Relaxed surfaces of IrSi64 (R-3m)

Miller indices refer to the conventional cell with roughly a = 15.5 Å, c = 19.0 Å. A slab's termination, or an adsorbate's site, needn't be the most stable one. Unless it was free, the lattice is the bulk crystal's, which may come from another functional.

A (0001) slab (2 Ir and 128 Si atoms), relaxed in r2SCAN with the first 65 atoms held:
130
Lattice="15.4272 0 0 -7.7136 13.3604 0 0 0 24.6788" pbc="T T F"
Si 3.867 0.007 10.349
Si 11.56 0.007 10.349
Si 1.94 3.345 10.349
Si 13.487 3.345 10.349
Si 5.786 10.008 10.349
Si 9.641 10.008 10.349
Si 0 0 10.425
Si 7.714 0.006 10.423
Si 5.757 3.324 10.408
Si 9.671 3.324 10.408
Si 0 6.686 10.365
Si 3.862 6.677 10.423
Si 7.714 6.713 10.408
Si 11.565 6.677 10.423
Si -1.923 10.017 10.365
Si 1.923 10.017 10.365
Si 1.957 1.13 11.139
Si 13.47 1.13 11.139
Si 0 4.448 11.124
Si 7.714 4.453 11.122
Si -3.862 11.137 11.124
Si 3.862 11.137 11.124
Si 7.714 11.101 11.139
Si 5.774 1.108 11.198
Si 9.654 1.108 11.198
Si 3.846 4.446 11.198
Si 11.581 4.446 11.198
Si -1.923 7.797 11.181
Si 1.923 7.797 11.181
Si 5.786 7.806 11.198
Si 9.641 7.806 11.198
Si 0 11.127 11.181
Si 2.021 1.167 13.481
Si 13.406 1.167 13.481
Si 0 4.474 13.481
Si 7.714 4.453 13.501
Si -1.92 7.799 13.546
Si 1.92 7.799 13.546
Si 7.714 11.026 13.481
Si -3.839 11.124 13.481
Si 0 11.124 13.546
Si 3.839 11.124 13.481
Si 5.783 1.113 13.555
Si 9.644 1.113 13.555
Si 3.856 4.451 13.555
Si 11.572 4.451 13.555
Si 5.786 7.795 13.555
Si 9.641 7.795 13.555
Ir 0 0 13.934
Si 7.714 2.237 14.321
Si -1.927 5.565 14.313
Si 1.927 5.565 14.313
Si 5.794 5.562 14.321
Si 9.633 5.562 14.321
Si -3.858 8.909 14.313
Si 3.858 8.909 14.313
Si -1.931 12.247 14.313
Si 1.931 12.247 14.313
Si 3.874 2.237 14.387
Si 11.553 2.237 14.387
Si 0 2.334 14.387
Si 0 8.907 14.367
Si 7.714 8.887 14.387
Si -5.692 12.193 14.387
Si 5.692 12.193 14.387
Si 3.91 2.258 6.824
Si 11.517 2.258 6.824
Si 7.714 8.845 6.824
Si 0 8.907 6.843
Ir 7.714 4.453 6.943
Si 7.714 2.227 7.356
Si 5.785 5.567 7.356
Si 9.642 5.567 7.356
Si -1.891 5.536 7.612
Si 1.891 5.536 7.612
Si -3.864 8.955 7.612
Si 3.864 8.955 7.612
Si -1.974 12.229 7.612
Si 1.974 12.229 7.612
Si 0 2.276 7.723
Si -5.742 12.222 7.723
Si 5.742 12.222 7.723
Si 0 0 8.016
Si 3.866 0.171 7.952
Si 11.561 0.171 7.952
Si 2.081 3.263 7.952
Si 13.346 3.263 7.952
Si -3.849 6.685 8
Si 3.849 6.685 8
Si 0 6.824 7.993
Si -1.804 9.948 7.993
Si 1.804 9.948 7.993
Si 5.929 9.927 7.952
Si 9.499 9.927 7.952
Si 0 13.351 8
Si 5.664 3.27 8.07
Si 9.763 3.27 8.07
Si 7.714 6.82 8.07
Si 0 0 16.372
Si 4.004 2.312 16.738
Si 11.423 2.312 16.738
Si 7.714 2.358 16.723
Si 5.899 5.501 16.723
Si 9.528 5.501 16.723
Si -1.798 5.673 16.705
Si 1.798 5.673 16.705
Si 7.714 8.737 16.738
Si 0 8.907 16.737
Si -3.7 8.967 16.705
Si 3.7 8.967 16.705
Si -1.902 12.082 16.705
Si 1.902 12.082 16.705
Si 0 2.297 16.794
Si -5.724 12.212 16.794
Si 5.724 12.212 16.794
Si 7.714 0.043 16.88
Si 3.894 6.659 16.88
Si 11.533 6.659 16.88
Si 3.93 0.025 17.08
Si 11.497 0.025 17.08
Si 1.987 3.391 17.08
Si 13.44 3.391 17.08
Si 5.77 9.944 17.08
Si 9.657 9.944 17.08
Si 5.837 3.37 17.751
Si 9.591 3.37 17.751
Si 7.714 6.621 17.751
Si 0 6.77 17.775
Si -1.851 9.976 17.775
Si 1.851 9.976 17.775

A (11-23) slab (3 Ir and 192 Si atoms), relaxed in r2SCAN:
195
Lattice="10.9217 0 0 -0.026 24.3984 0 0 0 28.4477" pbc="T T F"
Si 1.329 20.079 7.301
Si 6.404 7.188 7.379
Si 4.106 13.71 7.36
Si 6.702 19.838 7.371
Si 3.825 1.463 7.488
Si 9.329 1.532 7.461
Si 9.602 12.547 7.726
Si 0.622 7.39 7.911
Si 1.477 5.226 8.126
Si 3.357 9.438 8.075
Si 9.782 10.276 8.071
Si 6.744 5.058 8.239
Si 7.105 17.651 8.169
Si 1.833 18.028 8.241
Si 4.282 23.716 8.208
Si 9.715 23.769 8.214
Si 8.103 8.658 8.339
Si 6.137 15.315 8.329
Si 4.344 11.55 8.383
Si 0.902 15.892 8.445
Si 3.168 21.522 8.418
Si 8.636 21.526 8.395
Si 5.676 2.934 8.475
Si 0.273 3.075 8.518
Ir 1.036 9.589 8.709
Si 2.251 13.973 8.834
Si 4.648 7.598 8.918
Si 10.383 19.971 8.882
Si 7.493 1.505 9.041
Si 7.741 13.557 8.985
Si 4.916 19.99 8.966
Si 2.007 1.557 9.072
Si 9.644 7.145 9.18
Si 0.616 12.168 9.251
Si 9.008 18.056 9.512
Si 3.263 5.736 9.599
Si 3.674 18.078 9.646
Si 6.133 24.021 9.649
Si 6.237 11.869 9.703
Si 0.636 24.05 9.671
Si 8.486 5.277 9.781
Si 2.588 10.803 9.956
Si 10.276 16.188 10.146
Si 7.393 9.905 10.226
Si 4.934 16.152 10.223
Si 2.007 22.264 10.323
Si 7.515 22.256 10.329
Si 4.623 3.941 10.353
Si 10.096 3.761 10.472
Si 0.391 8.185 10.555
Si 8.958 14.339 10.827
Si 3.484 14.39 10.831
Si 0.65 20.437 10.848
Si 5.941 8.152 10.871
Si 6.123 20.493 10.904
Si 8.695 1.989 11.02
Si 3.266 2.128 10.994
Si 10.35 12.501 11.32
Si 7.558 18.681 11.338
Si 1.887 6.48 11.398
Si 2.089 18.633 11.433
Si 4.739 0.324 11.475
Si 10.191 0.264 11.547
Si 4.884 12.592 11.507
Si 7.32 6.333 11.56
Si 8.914 10.661 11.91
Si 0.73 16.756 11.977
Si 6.248 16.825 12.042
Si 3.483 10.788 12.113
Si 3.367 22.894 12.118
Si 5.974 4.526 12.201
Si 0.596 4.62 12.154
Si 8.795 22.866 12.203
Si 10.242 8.843 12.575
Si 2.07 14.937 12.624
Si 7.612 15.004 12.649
Si 10.203 21.068 12.619
Si 4.69 8.827 12.72
Si 4.76 21.086 12.717
Si 7.372 2.72 12.811
Si 1.945 2.8 12.821
Si 0.697 13.112 13.222
Si 3.276 7.015 13.301
Si 8.847 7.038 13.265
Si 6.246 13.203 13.295
Si 8.676 19.103 13.344
Si 3.443 19.245 13.281
Si 6.024 0.884 13.374
Si 0.579 0.968 13.379
Si 10.161 17.292 13.73
Si 7.566 11.299 13.763
Si 4.802 17.405 13.837
Si 2.039 11.303 13.88
Si 1.937 23.539 13.89
Si 4.64 5.19 14.006
Si 10.168 5.222 14
Si 7.393 23.481 14.01
Ir 10.87 19.533 14.224
Si 0.676 9.445 14.448
Si 6.204 9.477 14.442
Si 3.425 15.584 14.438
Si 8.804 3.363 14.568
Si 8.88 15.527 14.558
Si 6.016 21.661 14.611
Si 3.278 3.368 14.685
Si 0.657 21.773 14.718
Si 7.567 7.652 15.146
Si 10.265 13.699 15.069
Si 4.82 13.783 15.074
Si 2.142 19.962 15.104
Si 4.598 1.464 15.153
Si 10.147 1.555 15.226
Si 1.997 7.629 15.183
Si 7.375 19.82 15.167
Si 3.471 11.947 15.637
Si 8.899 11.867 15.627
Si 6.154 5.84 15.728
Si 6.058 17.98 15.73
Si 0.615 17.998 15.828
Si 3.206 24.062 15.799
Si 8.748 24.128 15.823
Si 0.602 5.824 15.873
Si 4.869 10.141 16.247
Si 2.023 16.199 16.245
Si 7.36 3.878 16.335
Si 10.248 10.047 16.294
Si 7.451 16.171 16.33
Si 4.57 22.241 16.406
Si 1.93 4.006 16.538
Si 10.088 22.309 16.471
Si 5.96 2.075 16.941
Si 3.524 8.334 16.888
Si 0.653 14.403 16.901
Si 8.957 8.187 17.05
Si 6.105 14.343 16.973
Si 8.728 20.432 17.014
Si 0.494 2.166 17.127
Si 3.26 20.384 17.11
Si 2.148 12.678 17.428
Si 7.578 12.539 17.453
Si 4.695 18.572 17.544
Si 1.885 0.328 17.621
Si 7.36 0.277 17.616
Si 4.902 6.515 17.576
Si 10.168 18.628 17.6
Si 10.452 6.482 17.893
Si 0.747 10.906 17.975
Si 6.221 10.726 18.094
Si 3.303 16.809 18.119
Si 8.81 16.801 18.125
Si 3.451 4.762 18.221
Si 5.884 22.913 18.225
Si 0.542 22.877 18.302
Si 8.256 3.864 18.492
Si 4.606 2.797 18.745
Si 2.358 9.39 18.667
Si 7.581 8.931 18.849
Si 4.685 15.044 18.799
Si 10.182 15.015 18.777
Si 7.144 20.987 18.802
Si 1.81 21.009 18.936
Si 10.227 2.499 19.197
Si 1.2 7.522 19.267
Si 8.837 13.11 19.376
Si 3.351 13.162 19.406
Si 3.103 1.11 19.463
Si 6.196 7.069 19.529
Si 5.902 19.075 19.482
Si 8.593 0.693 19.614
Si 0.435 19.094 19.565
Ir 9.807 5.078 19.739
Si 10.57 11.591 19.93
Si 5.168 11.733 19.973
Si 7.65 17.543 20.03
Si 9.916 23.173 20.003
Si 6.499 3.117 20.065
Si 2.741 6.009 20.109
Si 2.181 17.539 20.052
Si 4.681 23.75 20.119
Si 4.099 9.609 20.209
Si 1.103 15.296 20.234
Si 6.536 15.349 20.239
Si 8.985 21.038 20.207
Si 9.367 9.441 20.322
Si 3.713 21.414 20.279
Si 1.062 4.391 20.377
Si 7.487 5.229 20.373
Si 10.222 7.277 20.537
Si 1.242 2.119 20.722
Si 1.515 13.135 20.987
Si 7.018 13.203 20.96
Si 6.738 0.957 21.088
Si 4.44 7.479 21.068
Si 9.489 18.986 21.147
Si 4.115 19.227 21.077

A (20-25) slab (4 Ir and 256 Si atoms), relaxed in r2SCAN with the first 97 atoms held:
260
Lattice="15.4272 0 0 -7.7136 25.6053 0 0 0 27.3298" pbc="T T F"
Si 0 5.24 11.899
Si -1.957 11.624 11.883
Si 1.957 11.624 11.883
Si 5.774 11.673 11.924
Si 9.654 11.673 11.924
Si -3.856 18.045 11.888
Si 3.856 18.045 11.888
Si 0 18.101 11.941
Si 7.714 18.073 11.934
Si -5.786 24.46 11.933
Si -1.923 24.46 11.914
Si 1.923 24.46 11.914
Si 5.786 24.46 11.933
Si 7.714 5.187 12.004
Si 3.839 5.272 11.956
Si 11.588 5.272 11.956
Si 0 15.793 12.21
Si 0 2.907 12.28
Si 3.858 2.935 12.326
Si 7.714 2.879 12.273
Si 11.569 2.935 12.326
Si -1.94 9.307 12.29
Si 1.94 9.307 12.29
Si 5.757 9.356 12.331
Si 9.671 9.356 12.331
Si -3.874 15.708 12.258
Si 3.874 15.708 12.258
Si 7.714 15.74 12.315
Si -5.786 22.126 12.281
Si -1.923 22.126 12.3
Si 1.923 22.126 12.3
Si 5.786 22.126 12.281
Si 1.92 2.348 13.541
Si 5.786 2.341 13.535
Si 9.641 2.341 13.535
Si 13.508 2.348 13.541
Si 0 8.732 13.508
Si 7.714 8.726 13.509
Si 5.783 15.142 13.536
Si 9.644 15.142 13.536
Si -3.862 21.527 13.513
Si 3.862 21.527 13.513
Si 7.714 21.565 13.508
Si 3.846 8.77 13.572
Si 11.581 8.77 13.572
Si -2.021 15.225 13.574
Si 2.021 15.225 13.574
Si 0 21.563 13.558
Ir 0 13.987 13.756
Si -2.021 12.748 13.938
Si 2.021 12.748 13.938
Si -3.846 19.204 13.94
Si 3.846 19.204 13.94
Si 1.927 0.027 13.977
Si 5.794 0.02 13.971
Si 9.633 0.02 13.971
Si 13.5 0.027 13.977
Si 0 6.41 13.954
Si 3.862 6.447 13.999
Si 7.714 6.408 14.004
Si 11.565 6.447 13.999
Si 5.783 12.831 13.976
Si 9.644 12.831 13.976
Si 0 19.241 14.004
Si 7.714 19.248 14.003
Si 1.923 5.848 15.212
Si 5.786 5.848 15.231
Si 9.641 5.848 15.231
Si 13.504 5.848 15.212
Si 7.714 12.233 15.197
Si 5.757 18.618 15.181
Si 9.671 18.618 15.181
Si -1.94 18.666 15.222
Si 1.94 18.666 15.222
Si -3.858 25.038 15.186
Si 3.858 25.038 15.186
Si 0 25.067 15.232
Si 7.714 25.094 15.239
Si 0 12.181 15.302
Si 3.874 12.265 15.254
Si 11.553 12.265 15.254
Si 7.714 22.786 15.508
Si 1.923 3.514 15.598
Si 5.786 3.514 15.579
Si 9.641 3.514 15.579
Si 13.504 3.514 15.598
Si 0 9.873 15.571
Si 3.856 9.928 15.624
Si 7.714 9.9 15.578
Si 11.572 9.928 15.624
Si -1.957 16.349 15.629
Si 1.957 16.349 15.629
Si 5.774 16.301 15.588
Si 9.654 16.301 15.588
Si -3.839 22.702 15.556
Si 0 22.734 15.613
Si 3.839 22.702 15.556
Si 5.669 12.989 7.461
Si 9.758 12.989 7.461
Si 7.714 18.67 7.547
Si 0 18.949 7.522
Si -1.986 25.099 7.939
Si 1.986 25.099 7.939
Si 7.714 12.083 8.118
Si -6.161 24.632 8.132
Si 6.161 24.632 8.132
Si -1.974 12.553 8.196
Si 1.974 12.553 8.196
Si -3.865 18.788 8.202
Si 3.865 18.788 8.202
Si 5.644 4.211 8.319
Si 9.783 4.211 8.319
Si 4.081 6.102 8.324
Si 11.346 6.102 8.324
Si 0 6.14 8.351
Si 4.02 11.373 8.397
Si 11.408 11.373 8.397
Si 7.714 5.229 8.529
Si 0 11.252 8.534
Si 5.839 17.51 8.542
Si 9.588 17.51 8.542
Si -1.83 17.626 8.484
Si 1.83 17.626 8.484
Si 0 23.864 8.512
Ir 0 0.723 8.589
Si 2.001 4.858 8.597
Si 13.427 4.858 8.597
Si 7.714 22.989 8.622
Si -3.937 23.838 8.564
Si 3.937 23.838 8.564
Si 1.905 2.421 8.801
Si 13.522 2.421 8.801
Si 5.711 1.8 8.918
Si 9.717 1.8 8.918
Si 4.023 8.645 8.876
Si 11.404 8.645 8.876
Si -1.928 15.009 8.91
Si 1.928 15.009 8.91
Si 5.768 15.015 8.922
Si 9.659 15.015 8.922
Si 7.714 20.708 8.946
Si 0 21.309 8.894
Si 0 8.509 8.975
Si -3.875 21.276 9.012
Si 3.875 21.276 9.012
Si 7.714 10.147 9.327
Si 0 2.502 10.101
Si 6.09 8.584 10.094
Si 9.337 8.584 10.094
Si 7.714 1.687 10.198
Si 3.738 1.752 10.229
Si 11.689 1.752 10.229
Si -2.029 8.197 10.216
Si 2.029 8.197 10.216
Si -3.852 14.591 10.222
Si 0 14.607 10.21
Si 3.852 14.591 10.222
Si 7.714 14.602 10.241
Si 5.484 5.7 10.28
Si 9.944 5.7 10.28
Ir 7.714 6.717 10.274
Si -5.792 20.837 10.306
Si 5.792 20.837 10.306
Si -1.899 20.959 10.257
Si 1.899 20.959 10.257
Si 7.714 24.747 10.436
Si 3.849 12.252 10.622
Si 11.578 12.252 10.622
Si 1.92 5.881 10.737
Si 13.507 5.881 10.737
Si 7.714 12.238 10.709
Si 0 12.281 10.743
Si 5.763 18.535 10.701
Si 9.664 18.535 10.701
Si -1.936 18.621 10.666
Si 1.936 18.621 10.666
Si -3.893 25.008 10.689
Si 0 24.967 10.656
Si 3.893 25.008 10.689
Si 0 3.013 16.842
Si 3.882 2.996 16.817
Si 7.714 2.951 16.842
Si 11.545 2.996 16.817
Si 5.795 9.355 16.826
Si 9.632 9.355 16.826
Si 0 15.69 16.775
Si 7.714 15.743 16.809
Si -1.917 22.149 16.791
Si 1.917 22.149 16.791
Si -1.938 9.331 16.858
Si 1.938 9.331 16.858
Si -3.852 15.731 16.891
Si 3.852 15.731 16.891
Si 3.87 0.669 17.208
Si 11.557 0.669 17.208
Si -5.505 22.304 17.216
Si 5.505 22.304 17.216
Si 7.714 0.615 17.264
Si 0 0.688 17.307
Si -1.926 6.99 17.258
Si 1.926 6.99 17.258
Si 5.807 7.028 17.265
Si 9.62 7.028 17.265
Si -3.845 13.387 17.293
Si 0 13.367 17.307
Si 3.845 13.387 17.293
Si 7.714 13.37 17.273
Si -2.001 19.816 17.307
Si 2.001 19.816 17.307
Ir 7.714 21.27 17.253
Si 6.086 19.409 17.413
Si 9.341 19.409 17.413
Si 7.714 17.843 18.201
Si 5.76 0.229 18.541
Si 9.667 0.229 18.541
Si 3.872 6.628 18.542
Si 11.555 6.628 18.542
Si 1.977 0.592 18.618
Si 13.45 0.592 18.618
Si 0 6.606 18.561
Si 7.714 6.756 18.63
Si -1.925 13.011 18.63
Si 1.925 13.011 18.63
Si 5.766 12.986 18.598
Si 9.661 12.986 18.598
Si -4.007 19.372 18.631
Si 4.007 19.372 18.631
Si 0 19.515 18.612
Si -2.007 23.247 18.917
Si 2.007 23.247 18.917
Si 7.714 4.009 19.022
Si 0 4.074 18.977
Si 3.861 4.051 18.988
Si 11.566 4.051 18.988
Si -1.886 10.345 19.036
Si 1.886 10.345 19.036
Si 5.744 10.443 18.978
Si 9.683 10.443 18.978
Si 0 16.749 18.981
Si 7.714 22.726 19.027
Si -4.015 16.615 19.114
Si 4.015 16.615 19.114
Si 0 21.94 19.108
Si 7.714 9.153 19.209
Si -4.083 21.964 19.163
Si 4.083 21.964 19.163
Si -5.668 23.803 19.18
Si 5.668 23.803 19.18
Si 5.783 2.69 19.324
Si 9.645 2.69 19.324
Si -1.964 15.446 19.288
Si 1.964 15.446 19.288
Si 3.842 9.07 19.405
Si 11.586 9.07 19.405
Si 7.714 15.893 19.398
Si 0 9.002 19.631
Si 1.936 2.854 19.676
Si 13.491 2.854 19.676
Si 5.665 14.998 20.08
Si 9.762 14.998 20.08

A (01-15) slab (3 Ir and 192 Si atoms), relaxed in r2SCAN with the first 81 atoms held:
195
Lattice="15.4272 0 0 7.7136 23.147 0 0 0 25.8072" pbc="T T F"
Si 7.714 22.21 10.808
Si 15.427 22.196 10.833
Si 3.862 10.643 10.913
Si 11.565 10.643 10.913
Si 15.427 10.636 10.855
Si 7.714 10.673 10.889
Si 11.569 22.209 10.885
Si 19.285 22.209 10.885
Si 1.927 0.34 11.311
Si 5.794 0.34 11.32
Si 9.633 0.34 11.32
Si 13.5 0.34 11.311
Si 13.504 11.927 11.337
Si 17.35 11.927 11.337
Si 5.786 11.94 11.351
Si 9.641 11.94 11.351
Si 9.735 19.029 11.711
Si 21.12 19.029 11.711
Si 5.757 7.412 11.815
Si 9.671 7.412 11.815
Si 13.487 7.417 11.752
Si 17.367 7.417 11.752
Si 13.497 18.998 11.797
Si 17.358 18.998 11.797
Si 7.714 8.694 12.193
Si 15.427 8.689 12.197
Si 15.427 20.288 12.228
Si 3.846 8.708 12.268
Si 11.581 8.708 12.268
Si 11.588 20.306 12.291
Si 19.267 20.306 12.291
Si 7.714 20.399 12.264
Ir 7.714 18.03 12.466
Si 11.588 15.755 12.641
Si 19.267 15.755 12.641
Si 3.867 4.206 12.663
Si 7.714 4.225 12.735
Si 11.56 4.206 12.663
Si 15.427 4.22 12.738
Si 7.714 15.662 12.667
Si 15.427 15.773 12.703
Si 1.957 5.502 13.117
Si 13.47 5.502 13.117
Si 13.497 17.063 13.134
Si 17.358 17.063 13.134
Si 5.774 5.497 13.18
Si 9.654 5.497 13.18
Si 5.692 17.032 13.22
Si 9.735 17.032 13.22
Si 1.927 0.973 13.581
Si 5.791 0.987 13.594
Si 9.637 0.987 13.594
Si 13.5 0.973 13.581
Si 5.786 12.574 13.62
Si 9.641 12.574 13.62
Si 13.508 12.574 13.611
Si 17.347 12.574 13.611
Si 15.427 2.241 14.042
Si 3.852 2.271 14.018
Si 11.576 2.271 14.018
Si 11.569 13.852 14.046
Si 19.285 13.852 14.046
Si 7.714 2.278 14.076
Si 7.714 13.851 14.123
Si 15.427 13.864 14.098
Si 7.714 9.344 14.481
Si 3.856 9.357 14.534
Si 11.572 9.357 14.534
Si 15.427 9.358 14.457
Si 15.427 20.93 14.504
Si 7.714 20.968 14.537
Si 11.565 20.937 14.561
Si 19.289 20.937 14.561
Si 5.794 10.634 14.968
Si 9.633 10.634 14.968
Si 13.5 10.635 14.959
Si 17.354 10.635 14.959
Si 9.641 22.235 14.999
Si 13.504 22.221 14.985
Si 17.35 22.221 14.985
Si 21.214 22.235 14.999
Si 7.714 11.85 6.904
Si 11.582 11.803 6.963
Si 15.427 11.84 6.997
Si 19.273 11.803 6.963
Si 5.805 12.576 8.013
Si 9.623 12.576 8.013
Si 13.485 12.597 8.061
Si 17.37 12.597 8.061
Ir 7.714 7.625 8.222
Si 5.719 8.706 8.26
Si 9.708 8.706 8.26
Si 13.5 8.748 8.515
Si 17.354 8.748 8.515
Si 15.427 10.035 8.515
Si 7.714 21.616 8.542
Si 15.427 21.685 8.531
Si 3.916 5.398 8.649
Si 11.511 5.398 8.649
Si 3.829 10.061 8.559
Si 11.598 10.061 8.559
Si 7.714 10.157 8.596
Si 11.546 21.684 8.586
Si 19.309 21.684 8.586
Si 11.61 16.847 8.663
Si 19.245 16.847 8.663
Si 9.643 20.367 8.919
Si 13.487 20.44 8.857
Si 17.367 20.44 8.857
Si 21.211 20.367 8.919
Si 7.714 5.536 9.143
Si 15.427 5.635 9.508
Si 13.348 6.656 9.479
Si 17.507 6.656 9.479
Si 15.427 17.211 9.527
Si 9.831 18.157 9.46
Si 13.346 18.219 9.484
Si 17.508 18.219 9.484
Si 21.024 18.157 9.46
Si 5.658 6.718 9.586
Si 9.77 6.718 9.586
Si 5.744 13.842 9.956
Si 9.683 13.842 9.956
Si 13.466 13.876 9.987
Si 17.389 13.876 9.987
Si 7.714 17.299 10.038
Si 1.974 2.338 10.161
Si 13.453 2.338 10.161
Si 5.743 2.361 10.208
Si 9.684 2.361 10.208
Si 3.852 3.698 10.296
Si 11.575 3.698 10.296
Si 11.569 15.195 10.341
Si 19.286 15.195 10.341
Si 15.427 3.518 10.418
Si 7.714 3.558 10.401
Si 7.714 14.997 10.433
Si 15.427 15.084 10.424
Si 7.714 18.671 14.926
Si 5.777 6.17 15.417
Si 9.65 6.17 15.417
Si 13.464 6.161 15.357
Si 17.391 6.161 15.357
Si 13.355 17.778 15.437
Si 17.499 17.778 15.437
Si 15.427 18.816 15.42
Si 9.837 17.833 15.5
Si 21.017 17.833 15.5
Si 15.427 7.502 15.746
Si 3.858 7.449 15.933
Si 7.714 7.43 15.876
Si 11.569 7.449 15.933
Si 11.619 19.211 16.213
Si 19.235 19.211 16.213
Si 15.427 2.888 16.339
Si 5.795 15.698 16.302
Si 9.632 15.698 16.302
Si 3.864 2.887 16.401
Si 7.714 2.895 16.45
Si 11.564 2.887 16.401
Si 7.714 14.384 16.413
Si 15.427 14.387 16.427
Si 11.611 14.48 16.364
Si 19.244 14.48 16.364
Si 13.536 15.731 16.523
Si 17.318 15.731 16.523
Si 5.784 4.187 16.587
Si 9.643 4.187 16.587
Si 1.945 4.238 16.739
Si 13.482 4.238 16.739
Si 1.926 0.328 16.933
Si 5.803 0.327 16.918
Si 9.624 0.327 16.918
Si 13.502 0.328 16.933
Ir 15.427 5.498 16.958
Si 13.681 11.274 17.268
Si 17.173 11.274 17.268
Si 5.922 11.372 17.266
Si 9.505 11.372 17.266
Si 11.602 12.337 17.26
Si 19.252 12.337 17.26
Si 13.517 9.003 17.9
Si 17.338 9.003 17.9
Si 5.786 9.143 17.918
Si 9.641 9.143 17.918
Si 3.867 1.11 17.965
Si 7.714 1.11 18
Si 11.56 1.11 17.965
Si 15.427 1.149 17.962
Si 15.427 7.661 18.146
Si 7.714 12.698 18.093
Si 15.427 12.655 18.07
Si 7.714 7.859 18.205
Si 3.885 7.835 18.266
Si 11.543 7.835 18.266

A (11-20) slab (2 Ir and 128 Si atoms), relaxed in r2SCAN with the first 65 atoms held:
130
Lattice="10.9217 0 0 0.052 15.4639 0 0 0 27.8275" pbc="T T F"
Si 8.835 0.925 11.034
Si 3.439 1.004 11.012
Si 2.069 2.928 11.027
Si 7.511 2.885 11.016
Si 3.437 4.847 11.018
Si 8.879 4.804 11.006
Si 7.508 6.728 11.022
Si 2.112 6.807 10.999
Si 3.465 8.736 11.022
Si 8.861 8.657 10.999
Si 7.537 10.617 11.018
Si 2.095 10.66 11.006
Si 8.905 12.536 11.027
Si 3.463 12.579 11.016
Si 2.138 14.539 11.034
Si 7.534 14.46 11.012
Si 10.233 0.954 12.943
Si 0.679 2.872 12.934
Si 4.784 4.821 12.946
Si 10.252 4.799 12.917
Si 0.715 6.687 12.852
Si 6.139 6.749 12.946
Si 4.835 8.715 12.946
Si 10.258 8.777 12.852
Si 6.19 10.643 12.946
Si 0.722 10.665 12.917
Si 10.294 12.592 12.934
Si 0.741 14.51 12.943
Si 4.791 0.975 12.951
Si 6.162 2.903 12.954
Si 4.812 12.561 12.954
Si 6.182 14.489 12.951
Si 3.414 0.952 14.874
Si 8.873 0.978 14.874
Si 2.027 2.867 14.874
Si 7.54 2.93 14.874
Si 3.412 4.774 14.874
Si 8.917 4.87 14.874
Si 2.192 6.751 14.874
Si 7.487 6.76 14.874
Ir 0.026 7.732 14.874
Si 3.486 8.703 14.874
Si 8.782 8.713 14.874
Si 2.057 10.593 14.874
Si 7.562 10.69 14.874
Si 3.433 12.534 14.874
Si 8.947 12.597 14.874
Si 2.1 14.486 14.874
Si 7.56 14.512 14.874
Si 4.791 0.975 16.797
Si 10.233 0.954 16.804
Si 0.679 2.872 16.814
Si 6.162 2.903 16.793
Si 4.784 4.821 16.801
Si 10.252 4.799 16.831
Si 6.139 6.749 16.801
Si 4.835 8.715 16.801
Si 6.19 10.643 16.801
Si 0.722 10.665 16.831
Si 4.812 12.561 16.793
Si 10.294 12.592 16.814
Si 0.741 14.51 16.804
Si 6.182 14.489 16.797
Si 0.715 6.687 16.895
Si 10.258 8.777 16.895
Si 2.073 2.724 6.641
Si 2.183 14.704 6.696
Si 9.275 0.747 6.884
Si 9.165 4.759 7.021
Si 1.746 6.748 7.025
Si 9.088 8.608 7.038
Si 1.729 10.653 7.042
Si 9.2 12.408 6.992
Si 3.474 1.004 7.213
Ir 0.728 0.958 7.634
Si 8.184 2.712 7.713
Si 2.761 4.689 7.674
Si 7.995 6.634 7.689
Si 2.886 8.703 7.683
Si 7.992 10.543 7.713
Si 2.731 12.706 7.732
Si 8.159 14.36 7.682
Si 0.984 3.08 8.944
Si 1.027 14.37 8.948
Si 9.824 1.575 9.048
Si 6.216 2.841 9.049
Si 4.749 4.727 9.019
Si 6.088 6.693 9.043
Si 4.797 8.683 9.043
Si 6.093 10.655 9.049
Si 4.755 12.629 9.017
Si 6.216 14.495 9.028
Si 4.826 0.964 9.11
Si 10.304 4.87 9.096
Si 0.691 6.842 9.13
Si 10.225 8.73 9.115
Si 0.662 10.643 9.138
Si 10.292 12.64 9.096
Si 3.358 1.02 18.708
Si 8.797 0.986 18.704
Si 3.447 4.776 18.746
Si 8.773 4.771 18.697
Si 2.23 6.766 18.687
Si 3.44 8.747 18.705
Si 7.613 10.659 18.695
Si 7.616 14.446 18.697
Si 2.179 14.475 18.715
Si 1.96 2.927 18.791
Si 7.385 2.869 18.795
Si 7.464 6.752 18.766
Si 8.877 8.663 18.777
Si 2.131 10.699 18.76
Si 3.581 12.57 18.802
Si 9.019 12.561 18.783
Si 10.567 4.705 20.133
Si 0.424 6.874 20.088
Si 5.111 1.114 20.215
Si 10.554 1.066 20.21
Si 5.265 4.82 20.195
Si 5.18 8.601 20.219
Si 0.293 10.634 20.17
Si 5.877 10.777 20.22
Si 0.419 14.367 20.212
Si 5.868 14.396 20.216
Si 10.094 8.69 20.82
Si 0.891 2.903 20.936
Si 6.406 6.733 20.917
Si 10.079 12.532 20.921
Si 6.384 2.918 20.973
Si 4.597 12.587 20.984
